Relaxed structures: F-43m SiGe(110) on Ibam SiS2(010)

3 cells of SiGe(110) on 2 of SiS2(010), with [001] along [001]; the film is strained by −0.1% and −4.9% in the plane and +1.2% along its normal. The learned potential PET-MAD placed the film on the substrate, for up to three pairs of terminations. DFT then relaxed up to 6 Å on each side of the interface, with the rest of the substrate held and the rest of the film rigid, and the same atoms of each slab alone.

The interface (Ge36H6S32Si52), relaxed in r2SCAN+rVV10:
126
Lattice="5.5245 0 0 0 11.1591 0 0 0 56" pbc="T T F"
S 2.76 1.646 6.65
S 2.76 7.226 6.65
S 5.522 3.941 6.653
S 5.522 9.521 6.653
Si 1.379 2.792 7.803
Si 4.141 2.793 7.803
Si 1.379 8.371 7.803
Si 4.141 8.373 7.803
S 5.522 1.631 8.939
S 2.759 3.947 8.945
S 5.522 7.211 8.939
S 2.759 9.527 8.945
S 2.762 1.167 11.513
S 0 4.412 11.513
S 2.762 6.747 11.513
S 0 9.992 11.513
Si 1.381 0 12.642
Si 4.143 0 12.642
Si 1.381 5.58 12.642
Si 4.143 5.58 12.642
S 0 1.167 13.77
S 2.762 4.412 13.77
S 0 6.747 13.77
S 2.762 9.992 13.77
S 2.762 1.623 16.26
S 0 3.957 16.26
S 2.762 7.202 16.26
S 0 9.537 16.26
Si 1.381 2.79 17.388
Si 4.143 2.79 17.388
Si 1.381 8.369 17.388
Si 4.143 8.369 17.388
S 0 1.623 18.517
S 2.762 3.957 18.517
S 0 7.202 18.517
S 2.762 9.537 18.517
S 0.496 4.428 21.044
S 5.084 10.011 20.973
S 2.32 1.181 21.172
S 3.261 6.741 21.253
Si 0.926 11.091 22.2
Si 3.689 11.065 22.196
Si 1.891 5.467 22.278
Si 4.652 5.49 22.28
S 2.295 9.809 23.201
S 3.284 4.206 23.283
S 5.057 0.945 23.463
S 0.52 6.504 23.547
Ge 3.728 8.053 25.872
Si 1.651 2.474 26.004
Ge 3.134 0.725 26.635
Ge 3.113 4.19 26.717
Si 2.383 6.362 26.827
Si 2.378 9.73 26.844
Si 4.497 8.005 28.239
Si 4.795 0.619 28.324
Ge 0.799 2.424 28.312
Si 4.827 4.254 28.346
Ge 0.569 6.243 28.348
Ge 0.546 9.794 28.34
Ge 3.434 0.559 30.317
Si 2.029 2.435 30.343
Ge 3.433 4.314 30.318
Si 1.944 6.154 30.325
Ge 3.356 8.018 30.336
Si 1.937 9.882 30.315
Si 4.738 0.577 32.308
Ge 0.642 2.437 32.309
Si 4.738 4.296 32.308
Ge 0.642 6.156 32.309
Si 4.738 8.016 32.308
Ge 0.642 9.876 32.309
Ge 3.405 0.577 34.288
Si 1.976 2.437 34.288
Ge 3.405 4.297 34.288
Si 1.976 6.156 34.288
Ge 3.405 8.016 34.288
Si 1.976 9.876 34.288
Si 4.738 0.577 36.268
Ge 0.642 2.437 36.268
Si 4.738 4.296 36.268
Ge 0.642 6.156 36.268
Si 4.738 8.016 36.268
Ge 0.642 9.876 36.268
Ge 3.405 0.577 38.248
Si 1.976 2.437 38.248
Ge 3.405 4.297 38.248
Si 1.976 6.156 38.248
Ge 3.405 8.016 38.248
Si 1.976 9.876 38.248
Si 4.738 0.577 40.227
Ge 0.642 2.437 40.228
Si 4.738 4.296 40.227
Ge 0.642 6.156 40.228
Si 4.738 8.016 40.227
Ge 0.642 9.876 40.228
Ge 3.405 0.577 42.208
Si 1.976 2.437 42.207
Ge 3.405 4.297 42.208
Si 1.976 6.156 42.207
Ge 3.405 8.016 42.208
Si 1.976 9.876 42.207
Si 4.737 0.578 44.184
Ge 0.644 2.437 44.182
Si 4.737 4.298 44.184
Ge 0.644 6.157 44.182
Si 4.737 8.018 44.184
Ge 0.644 9.877 44.182
Ge 3.407 0.579 46.161
Si 1.974 2.438 46.162
Ge 3.407 4.299 46.161
Si 1.974 6.158 46.162
Ge 3.407 8.018 46.161
Si 1.974 9.878 46.162
Si 4.742 0.582 48.129
Ge 0.625 2.442 48.114
Si 4.742 4.302 48.129
Ge 0.625 6.162 48.114
Si 4.742 8.021 48.129
Ge 0.625 9.882 48.114
H 3.845 0.584 49.32
H 1.54 2.445 49.349
H 3.845 4.304 49.32
H 1.54 6.165 49.349
H 3.845 8.023 49.32
H 1.54 9.884 49.349

The strained slab of F-43m SiGe(110) alone (Ge36H6Si36), relaxed in r2SCAN+rVV10:
78
Lattice="5.5245 0 0 0 11.1591 0 0 0 38.4" pbc="T T F"
Ge 3.678 0.573 7.542
Ge 3.678 4.292 7.542
Ge 3.677 8.012 7.542
Si 2.489 2.433 8.395
Si 2.489 6.152 8.395
Si 2.489 9.872 8.395
Si 4.701 0.57 9.779
Si 4.701 4.29 9.779
Si 4.701 8.01 9.779
Ge 0.646 2.43 9.879
Ge 0.646 6.15 9.88
Ge 0.646 9.869 9.88
Ge 3.432 0.571 11.825
Ge 3.432 4.29 11.825
Ge 3.432 8.01 11.825
Si 1.986 2.43 11.865
Si 1.986 6.15 11.865
Si 1.986 9.87 11.865
Si 4.743 0.57 13.83
Ge 0.647 2.43 13.831
Si 4.743 4.29 13.83
Ge 0.647 6.15 13.831
Si 4.743 8.009 13.83
Ge 0.647 9.869 13.831
Ge 3.409 0.57 15.81
Si 1.981 2.43 15.81
Ge 3.409 4.29 15.81
Si 1.981 6.15 15.81
Ge 3.409 8.01 15.81
Si 1.981 9.869 15.81
Si 4.743 0.57 17.79
Ge 0.647 2.43 17.79
Si 4.743 4.29 17.79
Ge 0.647 6.15 17.79
Si 4.743 8.009 17.79
Ge 0.647 9.869 17.79
Ge 3.409 0.57 19.77
Si 1.981 2.43 19.77
Ge 3.409 4.29 19.77
Si 1.981 6.15 19.77
Ge 3.409 8.01 19.77
Si 1.981 9.869 19.77
Si 4.743 0.57 21.749
Ge 0.647 2.43 21.75
Si 4.743 4.29 21.749
Ge 0.647 6.15 21.75
Si 4.743 8.009 21.749
Ge 0.647 9.869 21.75
Ge 3.409 0.57 23.73
Si 1.981 2.43 23.729
Ge 3.409 4.29 23.73
Si 1.981 6.15 23.729
Ge 3.409 8.01 23.73
Si 1.981 9.869 23.729
Si 4.742 0.571 25.706
Ge 0.649 2.431 25.704
Si 4.742 4.291 25.706
Ge 0.649 6.15 25.704
Si 4.742 8.011 25.706
Ge 0.649 9.87 25.704
Ge 3.412 0.572 27.683
Si 1.978 2.432 27.684
Ge 3.412 4.292 27.683
Si 1.978 6.151 27.684
Ge 3.412 8.011 27.683
Si 1.978 9.871 27.684
Ge 0.63 2.436 29.636
Ge 0.63 6.155 29.636
Ge 0.63 9.875 29.636
Si 4.747 0.575 29.651
Si 4.747 4.295 29.651
Si 4.747 8.015 29.651
H 3.849 0.577 30.842
H 3.849 4.297 30.842
H 3.849 8.017 30.842
H 1.544 2.438 30.871
H 1.544 6.158 30.871
H 1.544 9.877 30.871
